Relaxed point defects in Sr2AlTaO6 (Fm-3m)

Each is one defect in a periodic cell, named by the atoms that it adds and removes. Nearby atoms may have rearranged, and its site needn't be the most stable one. Unless it was free, the lattice is the bulk crystal's, which may come from another functional.

One interstitial H atom (AlHO6Sr2Ta, net moment 1 μB), relaxed in r2SCAN with the lattice free:
11
Lattice="0.0001 -3.8883 -4.0463 -3.9 -3.9131 0.0297 -3.9001 3.913 -0.0297" pbc="T T T"
Al -3.859 -0.046 -3.954
O -3.858 -1.886 -3.843
O -3.859 0.301 -2.165
Sr -5.867 -1.882 -2.131
Sr -1.85 -1.882 -2.131
O -3.858 -4.085 -2.031
H -3.858 -3.151 -1.656
O -3.858 -2.149 -0.467
Ta -3.859 -0.016 -0.15
O -5.831 -0.075 -0.035
O -1.887 -0.075 -0.035
